Relaxed crystal structures

SrFe4Sb12 (Im-3), no spin, relaxed in r2SCAN:
{"group": "Im-3", "cell": {"a": 9.155}, "sites": [["Sr", "2a", 0, 0, 0], ["Fe", "8c", 0.25, 0.25, 0.25], ["Sb", "24g", 0, 0.1626, 0.3373]]}

SrFe4As12 (Im-3), relaxed in r2SCAN:
{"group": "Im-3", "cell": {"a": 8.343}, "sites": [["Sr", "2a", 0, 0, 0], ["Fe", "8c", 0.25, 0.25, 0.25], ["As", "24g", 0, 0.1537, 0.3462]]}
